Relaxed surfaces of AlGa3Sm4Sr4O16 (P4mm)

Miller indices refer to the conventional cell with roughly a = 5.4 Å, c = 12.6 Å. A slab's termination, or an adsorbate's site, needn't be the most stable one. Unless it was free, the lattice is the bulk crystal's, which may come from another functional.

A (111) slab (3 Al, 9 Ga, 48 O, 12 Sm and 12 Sr atoms), relaxed in r2SCAN+rVV10 with the first 36 atoms held:
84
Lattice="7.7228 0 0 3.8614 13.2024 0 0 0 26.639" pbc="T T F"
O 1.886 0.602 11.423
O 5.837 0.602 11.423
Ga 5.792 7.161 11.41
Ga 9.653 7.161 11.41
Ga 3.861 0.939 11.526
Al 7.723 0.963 11.533
O 3.861 7.534 11.524
O 7.723 7.534 11.524
O 3.861 2.74 12.076
O 7.723 2.689 12.061
O 3.861 10.384 12.396
O 7.723 10.385 12.395
Sr 3.861 5.079 12.792
Sr 7.723 5.056 12.785
Sm 5.792 11.553 12.753
Sm 9.653 11.553 12.753
O 7.723 0.05 13.226
O 3.861 0.024 13.312
O 5.792 6.97 13.37
O 9.654 6.97 13.37
Sr 1.931 1.889 13.835
Sr 5.792 1.889 13.835
Sm 3.861 8.647 13.883
Sm 7.723 8.647 13.883
O 5.791 9.82 14.242
O 9.654 9.82 14.242
O 1.931 4.227 14.55
O 5.792 4.227 14.55
Ga 1.931 6.032 15.102
Ga 5.792 6.032 15.102
O 5.837 12.675 15.115
O 9.609 12.675 15.115
O 3.861 6.405 15.216
O 7.723 6.405 15.216
Ga 3.861 13.012 15.218
Al 7.723 13.036 15.225
O 1.999 1.685 7.826
O 5.723 1.685 7.826
Ga 7.723 2.115 8.111
Al 3.861 2.106 8.167
O 3.861 11.537 8.596
O 7.723 11.533 8.604
O 7.723 3.822 8.727
O 3.861 3.751 8.752
Sm 5.79 12.639 9.06
Sm 9.655 12.639 9.06
Sr 3.861 6.133 9.281
Sr 7.723 6.184 9.274
O 3.861 1.055 9.629
O 5.793 7.946 9.645
O 9.653 7.946 9.645
O 7.723 1.066 9.677
Sr 1.926 3.047 10.245
Sr 5.797 3.047 10.245
Sm 3.861 9.785 10.159
Sm 7.723 9.79 10.16
O 5.791 10.933 10.539
O 9.654 10.933 10.539
O 1.928 5.352 10.935
O 5.794 5.352 10.935
O 3.861 1.564 15.698
O 7.723 1.612 15.708
O 3.861 9.246 16.098
O 7.723 9.239 16.098
Sr 3.861 3.907 16.398
Sr 7.723 3.926 16.411
Sm 5.797 10.396 16.476
Sm 9.648 10.396 16.476
O 7.723 12.23 16.903
O 1.932 5.924 17.019
O 5.791 5.924 17.019
O 3.861 12.204 16.959
Sr 1.935 0.79 17.346
Sr 5.788 0.79 17.346
Sm 7.723 7.547 17.59
Sm 3.861 7.552 17.586
O 1.937 3.142 17.898
O 5.786 3.142 17.898
O 5.793 8.663 18.043
O 9.652 8.663 18.043
Ga 1.936 4.836 18.565
Ga 5.787 4.836 18.565
O 3.861 5.302 18.866
O 7.723 5.295 18.859

A (210) slab (5 Al, 15 Ga, 80 O, 20 Sm and 20 Sr atoms), relaxed in r2SCAN+rVV10 with the first 50 atoms held:
140
Lattice="12.2108 0 0 0 12.6251 0 0 0 27.7274" pbc="T T F"
Sm 9.769 1.221 12.018
Ga 3.663 3.365 12.018
Sr 9.769 4.976 12.018
O 3.663 5.253 12.018
O 9.769 7.451 12.018
Sr 3.663 7.697 12.018
Al 9.769 9.256 12.018
Sm 3.663 11.397 12.018
O 5.495 2.975 12.628
O 11.6 2.975 12.629
O 11.558 9.634 12.614
O 5.495 12.619 12.628
O 11.601 12.619 12.629
O 5.481 9.634 12.671
Sm 1.221 1.221 13.239
Ga 7.326 3.365 13.239
Sr 1.221 4.952 13.239
O 7.326 5.253 13.239
O 1.221 7.398 13.239
Sr 7.326 7.697 13.239
Ga 1.221 9.282 13.239
Sm 7.326 11.397 13.239
O 3.053 2.975 13.85
O 9.158 2.975 13.85
O 9.172 9.634 13.807
O 3.052 12.619 13.849
O 3.095 9.634 13.864
O 9.158 12.619 13.85
Sm 4.884 1.221 14.46
Ga 10.99 3.365 14.46
Sr 4.884 4.976 14.46
O 10.99 5.253 14.46
O 4.884 7.451 14.46
Sr 10.99 7.697 14.46
Al 4.884 9.256 14.46
Sm 10.99 11.397 14.46
O 0.611 2.975 15.071
O 6.716 2.975 15.071
O 0.596 9.634 15.113
O 6.673 9.634 15.056
O 0.611 12.619 15.07
O 6.717 12.619 15.071
Sm 8.548 1.221 15.681
Ga 2.442 3.365 15.681
Sr 8.548 4.952 15.681
O 2.442 5.253 15.681
O 8.548 7.398 15.681
Sr 2.442 7.697 15.681
Ga 8.548 9.282 15.681
Sm 2.442 11.397 15.681
O 9.527 3.131 7.84
O 4.136 1.639 7.901
O 9.488 9.925 7.872
Sm 4.967 11.759 8.302
Sm 11.115 1.567 8.53
Ga 4.922 3.192 8.469
O 4.596 5.043 8.491
Sr 10.926 5.025 8.564
Sr 4.683 7.673 8.556
Ga 10.962 9.223 8.593
O 3.538 9.868 8.742
O 6.858 0.01 8.821
O 10.859 7.381 8.772
O 0.664 0.215 8.86
O 0.63 3.17 8.999
O 0.508 9.607 9.049
O 6.67 3.054 9.108
O 6.313 9.854 9.205
Ga 8.464 3.451 9.295
Sm 8.494 11.269 9.502
Sm 2.429 1.352 9.593
Sr 8.614 7.67 9.593
Al 2.15 9.224 9.55
Sr 2.441 4.988 9.688
O 2.519 7.473 9.728
O 8.612 5.26 9.771
O 10.296 0.077 9.933
O 4.293 12.528 10.139
O 4.192 2.949 10.282
O 10.466 2.933 10.294
O 10.34 9.752 10.397
Sm 12.202 11.51 10.628
Sm 6.232 1.214 10.735
Ga 0.027 3.389 10.846
Sr 6.123 4.897 10.776
O 5.933 7.454 10.767
O 0.009 5.263 10.91
Sr 12.165 7.663 10.913
Ga 6.242 9.286 10.922
O 1.978 9.655 11.349
O 1.86 0.016 11.367
O 1.829 2.953 11.432
O 8.002 9.556 11.431
O 7.968 12.517 11.386
O 7.931 2.892 11.461
O 4.303 9.731 16.193
O 4.241 0.116 16.315
O 4.249 3.07 16.316
O 10.414 9.651 16.255
O 10.345 12.595 16.33
O 10.22 2.967 16.365
Ga 6.002 3.351 16.817
Sr 0.013 4.992 16.803
O 12.193 7.434 16.788
Al 12.165 9.238 16.828
Sr 6.099 7.727 16.884
O 6.292 5.189 16.956
Sm 5.978 11.431 16.956
Sm 0 1.126 17.077
O 1.836 2.829 17.343
O 1.638 9.705 17.371
O 8.013 9.698 17.408
O 7.919 0.145 17.58
O 1.921 12.563 17.766
O 3.637 7.395 17.925
O 9.668 5.225 17.987
Sr 9.786 7.674 18.011
Sr 3.618 4.972 18.124
Sm 9.792 11.28 18.121
Sm 3.727 1.369 18.198
Ga 10.044 3.396 18.273
Ga 3.836 9.187 18.414
O 5.927 2.753 18.515
O 11.574 9.491 18.605
O 5.616 9.577 18.594
O 11.765 2.977 18.733
O 11.542 12.432 18.847
O 1.346 5.292 18.895
O 5.338 12.605 18.885
Ga 1.29 3.455 19.132
Sr 1.306 7.649 19.083
Al 7.311 9.453 19.105
Sm 1.089 11.058 19.133
O 8.623 2.805 19.198
Sr 7.53 5.043 19.192
O 7.643 7.687 19.195
Sm 7.227 0.85 19.436
O 8.057 10.92 19.738
O 2.845 2.869 19.794
O 2.73 9.541 19.809

A (110) slab (3 Al, 9 Ga, 48 O, 12 Sm and 12 Sr atoms), relaxed in r2SCAN+rVV10 with the first 28 atoms held:
84
Lattice="7.7228 0 0 0 12.6251 0 0 0 25.1582" pbc="T T F"
O 0 0.006 11.635
O 3.861 0.006 11.637
Sm 1.931 1.228 11.636
Sm 5.792 1.228 11.636
O 3.861 2.991 11.591
Sr 1.931 4.928 11.636
Sr 5.792 4.928 11.636
O 1.931 7.373 11.636
O 5.792 7.373 11.636
Ga 1.931 9.26 11.636
Ga 5.792 9.26 11.636
O 0 9.65 11.636
O 3.861 9.65 11.636
O 0 2.991 11.681
O 1.931 0.006 13.567
O 5.791 0.006 13.567
O 1.886 2.991 13.567
O 5.837 2.991 13.567
Ga 3.861 3.344 13.567
Al 0 3.369 13.567
O 0 5.174 13.567
O 3.861 5.227 13.567
Sr 0 7.649 13.567
Sr 3.861 7.673 13.567
O 1.931 9.65 13.567
O 5.792 9.65 13.567
Sm 0 11.404 13.567
Sm 3.861 11.404 13.567
O 3.861 0.208 7.641
O 0 0.225 7.651
O 0 3.203 7.843
O 3.861 9.549 7.845
O 0 9.551 7.844
Sm 1.94 1.339 7.875
Sm 5.782 1.339 7.875
O 3.861 3.198 7.894
Sr 1.933 4.941 8.01
Sr 5.79 4.941 8.01
Ga 1.933 9.102 7.988
Ga 5.79 9.102 7.988
O 1.933 7.295 8.173
O 5.79 7.295 8.173
O 1.932 0.074 9.643
O 5.79 0.074 9.643
Sm 0 11.46 9.551
Sm 3.861 11.454 9.558
O 1.982 2.967 9.735
O 5.741 2.967 9.735
Al 3.861 3.365 9.749
Ga 0 3.335 9.762
O 0 5.207 9.837
O 3.861 5.162 9.824
Sr 0 7.636 9.804
Sr 3.861 7.615 9.806
O 1.93 9.788 9.759
O 5.793 9.788 9.759
O 3.861 2.84 15.431
O 0 2.865 15.387
Sr 1.925 4.98 15.38
Sr 5.798 4.98 15.38
O 1.927 7.401 15.369
O 5.796 7.401 15.369
Ga 1.93 9.272 15.481
Ga 5.793 9.272 15.481
O 0 9.684 15.502
O 3.861 9.677 15.5
Sm 1.931 1.163 15.644
Sm 5.792 1.163 15.644
O 0 12.558 15.571
O 3.861 12.552 15.571
O 3.861 5.247 16.99
O 0 5.302 17.045
Al 3.861 3.51 17.111
Ga 0 3.497 17.171
Sr 3.861 7.616 17.201
Sr 0 7.658 17.222
O 1.998 3.076 17.314
O 5.725 3.076 17.314
Sm 0 11.284 17.346
Sm 3.861 11.278 17.346
O 1.932 9.374 17.41
O 5.791 9.374 17.41
O 1.93 12.395 17.563
O 5.792 12.395 17.563

A (210) slab (5 Al, 15 Ga, 80 O, 20 Sm and 20 Sr atoms), relaxed in r2SCAN+rVV10 with the first 50 atoms held:
140
Lattice="12.2108 0 0 0 12.6251 0 0 0 27.6715" pbc="T T F"
Sm 4.884 1.221 12.004
Ga 10.99 3.365 12.004
Sr 4.884 4.976 12.004
O 10.99 5.253 12.004
O 4.884 7.451 12.004
Sr 10.99 7.697 12.004
Al 4.884 9.256 12.004
Sm 10.99 11.397 12.004
O 0.611 2.975 12.615
O 6.716 2.975 12.615
O 6.673 9.634 12.601
O 0.611 12.619 12.614
O 6.717 12.619 12.615
O 0.596 9.634 12.657
Sm 8.548 1.221 13.226
Ga 2.442 3.365 13.226
Sr 8.548 4.952 13.226
O 2.442 5.253 13.226
O 8.548 7.398 13.226
Sr 2.442 7.697 13.226
Ga 8.548 9.282 13.226
Sm 2.442 11.397 13.226
O 4.274 2.975 13.836
O 10.379 2.975 13.836
O 4.288 9.634 13.794
O 4.274 12.619 13.837
O 10.378 12.619 13.836
O 10.422 9.634 13.85
Sm 0 1.221 14.447
Ga 6.105 3.365 14.447
Sr 0 4.976 14.447
O 6.105 5.253 14.447
O 0 7.451 14.447
Sr 6.105 7.697 14.447
Al 0 9.256 14.447
Sm 6.105 11.397 14.447
O 1.789 9.634 15.043
O 1.832 2.975 15.057
O 7.937 2.975 15.057
O 7.923 9.634 15.1
O 1.832 12.619 15.057
O 7.937 12.619 15.056
Sm 3.663 1.221 15.668
Ga 9.769 3.365 15.668
Sr 3.663 4.952 15.668
O 9.769 5.253 15.668
O 3.663 7.398 15.668
Sr 9.769 7.697 15.668
Ga 3.663 9.282 15.668
Sm 9.769 11.397 15.668
O 10.596 2.817 7.875
O 5.378 10.996 7.922
O 10.634 9.548 8.002
Sm 6.189 0.857 8.238
O 4.787 2.792 8.463
Sr 5.916 5.002 8.49
O 5.821 7.605 8.499
Ga 6.163 9.449 8.511
Sm 0.09 11.049 8.546
Ga 12.125 3.448 8.551
Sr 12.093 7.648 8.584
O 12.059 5.285 8.781
O 8.076 12.616 8.8
O 1.877 12.409 8.853
O 1.657 2.984 8.961
O 1.844 9.478 9.019
O 7.911 9.559 9.136
O 7.482 2.766 9.169
Ga 3.385 3.394 9.41
Al 9.635 9.195 9.418
Sm 9.695 1.368 9.491
Sr 9.808 5.011 9.592
Sm 3.642 11.277 9.584
O 3.776 5.219 9.698
Sr 3.652 7.673 9.67
O 9.808 7.442 9.784
O 11.501 12.555 9.925
O 5.501 0.15 10.102
O 11.588 2.826 10.342
O 5.401 9.683 10.332
O 11.691 9.69 10.331
Sm 1.216 1.119 10.602
O 7.143 5.189 10.737
Sm 7.426 11.432 10.706
Sr 7.305 7.722 10.785
Ga 7.427 3.351 10.872
Sr 1.205 4.966 10.874
O 1.239 7.372 10.905
Ga 1.262 9.247 10.871
O 3.217 2.967 11.318
O 9.178 0.1 11.372
O 9.18 3.064 11.367
O 9.171 9.728 11.411
O 3.084 12.595 11.356
O 3.094 9.647 11.453
O 5.506 2.88 16.213
O 11.563 0.025 16.317
O 11.599 2.953 16.255
O 5.488 9.542 16.298
O 11.507 9.654 16.291
O 5.464 12.507 16.3
Al 7.164 9.261 16.738
Ga 1.19 3.393 16.838
O 1.202 5.266 16.767
Sr 1.235 7.663 16.753
Sr 7.307 4.903 16.911
O 7.472 7.521 16.923
Sm 7.195 1.214 16.953
Sm 1.222 11.525 17.059
O 3.044 9.807 17.321
O 2.967 2.943 17.393
O 9.231 2.958 17.404
O 9.153 12.527 17.555
O 3.148 0.084 17.769
O 4.824 5.252 17.918
Sr 10.979 4.975 18.005
O 10.899 7.438 17.958
Sm 10.994 1.36 18.094
Sr 4.85 7.64 18.098
Ga 11.329 9.259 18.237
Sm 4.962 11.27 18.194
O 7.268 9.938 18.322
Ga 4.96 3.456 18.421
O 6.752 3.055 18.579
O 0.59 3.188 18.686
O 0.842 9.649 18.716
O 0.553 0.235 18.821
O 2.583 7.434 18.847
O 6.562 0.031 18.887
Al 2.543 9.197 18.985
Sr 2.494 5.059 19.106
Sr 8.752 7.699 19.136
Sm 2.313 1.583 19.157
Ga 8.498 3.202 19.22
O 8.813 5.055 19.189
O 9.925 9.876 19.174
Sm 8.464 11.769 19.392
O 4.002 9.777 19.707
O 9.294 1.659 19.789
O 3.883 3.159 19.865

A (111) slab (5 Al, 15 Ga, 80 O, 20 Sm and 20 Sr atoms), relaxed in r2SCAN+rVV10 with the first 55 atoms held:
140
Lattice="7.7228 0 0 3.8614 13.2024 0 0 0 34.0241" pbc="T T F"
O 5.792 6.97 13.37
O 9.654 6.97 13.37
Sr 1.931 1.889 13.835
Sr 5.792 1.889 13.835
Sm 3.861 8.647 13.883
Sm 7.723 8.647 13.883
O 5.791 9.82 14.242
O 9.654 9.82 14.242
O 1.931 4.227 14.55
O 5.792 4.227 14.55
Ga 1.931 6.032 15.102
Ga 5.792 6.032 15.102
O 5.837 12.675 15.115
O 9.609 12.675 15.115
O 3.861 6.405 15.216
O 7.723 6.405 15.216
Ga 3.861 13.012 15.218
Al 7.723 13.036 15.225
O 3.861 1.56 15.753
O 7.723 1.611 15.769
O 3.861 9.255 16.087
O 7.723 9.255 16.089
Sm 5.792 10.424 16.446
Sm 9.653 10.424 16.446
Sr 3.861 3.927 16.477
Sr 7.723 3.95 16.484
O 7.723 12.123 16.919
O 3.861 12.097 17.004
O 1.931 5.84 17.063
O 5.792 5.84 17.063
Sr 1.931 0.759 17.528
Sr 5.792 0.759 17.528
Sm 3.861 7.517 17.576
Sm 7.723 7.518 17.576
O 5.793 8.69 17.934
O 9.653 8.69 17.934
O 1.931 3.097 18.243
O 5.792 3.097 18.243
Ga 1.931 4.903 18.795
Ga 5.792 4.903 18.795
O 5.747 11.546 18.808
O 9.698 11.546 18.808
O 3.861 5.276 18.909
O 7.723 5.276 18.909
Al 3.861 11.906 18.918
Ga 7.723 11.882 18.911
O 7.723 0.431 19.446
O 3.861 0.481 19.462
O 3.861 8.125 19.781
O 7.723 8.126 19.78
Sm 5.792 9.295 20.138
Sm 9.653 9.295 20.138
Sr 3.861 2.82 20.177
Sr 7.723 2.798 20.17
O 3.861 10.994 20.611
O 2.004 1.698 7.889
O 5.718 1.698 7.889
Al 3.861 2.102 8.24
Ga 7.723 2.11 8.178
O 3.861 11.557 8.579
O 7.723 11.554 8.588
O 3.861 3.741 8.838
O 7.723 3.81 8.804
Sm 5.791 12.642 9.076
Sm 9.655 12.642 9.076
Sr 3.861 6.115 9.33
Sr 7.723 6.167 9.322
O 3.861 1.054 9.707
O 7.723 1.06 9.74
O 5.794 7.959 9.653
O 9.652 7.959 9.653
Sm 3.861 9.781 10.114
Sm 7.723 9.788 10.117
Sr 1.924 3.033 10.315
Sr 5.799 3.033 10.315
O 5.791 10.92 10.515
O 9.655 10.92 10.515
O 1.927 5.371 10.965
O 5.796 5.371 10.965
Ga 5.792 7.211 11.424
Ga 9.654 7.211 11.424
O 1.88 0.526 11.464
O 5.843 0.526 11.464
Ga 3.861 0.883 11.611
Al 7.723 0.898 11.603
O 3.861 7.521 11.551
O 7.723 7.527 11.555
O 7.723 2.614 12.161
O 3.861 2.669 12.189
O 3.861 10.345 12.323
O 7.723 10.353 12.324
Sm 5.79 11.525 12.741
Sm 9.656 11.525 12.741
Sr 3.861 5.092 12.84
Sr 7.723 5.077 12.833
O 3.861 13.179 13.26
O 7.723 13.163 13.327
O 7.723 10.946 20.618
O 1.93 4.767 20.741
O 5.793 4.767 20.741
Sr 5.791 12.842 21.163
Sr 9.654 12.842 21.163
Sm 3.861 6.407 21.281
Sm 7.723 6.405 21.276
O 5.792 7.588 21.693
O 9.654 7.588 21.693
O 1.929 2.041 21.844
O 5.794 2.041 21.844
Ga 1.93 3.821 22.443
Ga 5.793 3.821 22.443
O 5.849 10.457 22.413
O 9.596 10.457 22.413
Ga 3.861 10.725 22.533
Al 7.723 10.752 22.534
O 3.861 4.202 22.59
O 7.723 4.201 22.594
O 3.861 12.548 23.045
O 7.723 12.507 23.006
O 3.861 6.987 23.506
O 7.723 6.979 23.504
Sr 3.861 1.66 23.727
Sr 7.723 1.676 23.744
Sm 5.799 8.135 23.891
Sm 9.647 8.135 23.891
O 7.723 9.967 24.227
O 3.861 9.934 24.275
O 1.933 3.663 24.362
O 5.79 3.663 24.362
Sr 5.798 11.743 24.646
Sr 9.647 11.743 24.646
Sm 3.861 5.288 24.968
Sm 7.723 5.282 24.971
O 1.94 0.883 25.208
O 5.783 0.883 25.208
O 1.929 6.391 25.444
O 5.794 6.391 25.444
Ga 1.937 2.566 25.902
Ga 5.786 2.566 25.902
O 3.861 3.017 26.211
O 7.723 3.009 26.201
